Relaxed structures from a DFT study of gaseous Hf(EtCp); name: (ethylcyclopentadienyl)hafnium

They can include metastable forms and fragments. An ion may have rearranged or come apart. Learned potentials proposed many of the starting structures.

The neutral form of Hf(EtCp) (7 C, 9 H and 1 Hf atoms, doublet), relaxed in ωB97X-D3(BJ):
17
pbc="F F F"
Hf -1.895 -1.184 0.836
C 0.533 -0.591 0.884
C -0.062 0.353 0.018
C 0.188 0.521 -1.46
C 1.076 -0.556 -2.077
C -1 1.098 0.78
C -0.965 0.631 2.127
C -0.016 -0.428 2.187
H 1.271 -1.339 0.596
H -0.785 0.55 -1.981
H 0.642 1.515 -1.619
H 2.078 -0.562 -1.619
H 1.203 -0.385 -3.157
H 0.636 -1.558 -1.943
H -1.625 1.904 0.394
H -1.54 1.03 2.961
H 0.26 -1 3.072

The cation of Hf(EtCp) (7 C, 9 H and 1 Hf atoms, charge +1, singlet), relaxed in ωB97X-D3(BJ):
17
pbc="F F F"
Hf -1.729 -1.243 0.787
C 0.58 -0.538 0.912
C -0.053 0.369 0.023
C 0.235 0.556 -1.444
C 0.997 -0.596 -2.096
C -1.044 1.063 0.771
C -1 0.61 2.119
C 0.005 -0.388 2.205
H 1.372 -1.24 0.647
H -0.715 0.744 -1.974
H 0.814 1.49 -1.541
H 1.994 -0.728 -1.647
H 1.145 -0.399 -3.167
H 0.453 -1.551 -2.007
H -1.716 1.826 0.372
H -1.629 0.964 2.937
H 0.291 -0.939 3.102

The anion of Hf(EtCp) (7 C, 9 H and 1 Hf atoms, charge -1, triplet), relaxed in ωB97X-D3(BJ):
17
pbc="F F F"
Hf -1.668 -1.329 0.773
C 0.618 -0.517 0.94
C -0.071 0.333 0.017
C 0.275 0.581 -1.429
C 0.955 -0.598 -2.125
C -1.086 1.027 0.751
C -1.033 0.602 2.116
C 0.017 -0.359 2.231
H 1.456 -1.173 0.706
H -0.652 0.84 -1.97
H 0.933 1.471 -1.503
H 1.92 -0.84 -1.65
H 1.151 -0.376 -3.188
H 0.32 -1.497 -2.066
H -1.775 1.762 0.332
H -1.677 0.95 2.923
H 0.316 -0.877 3.142
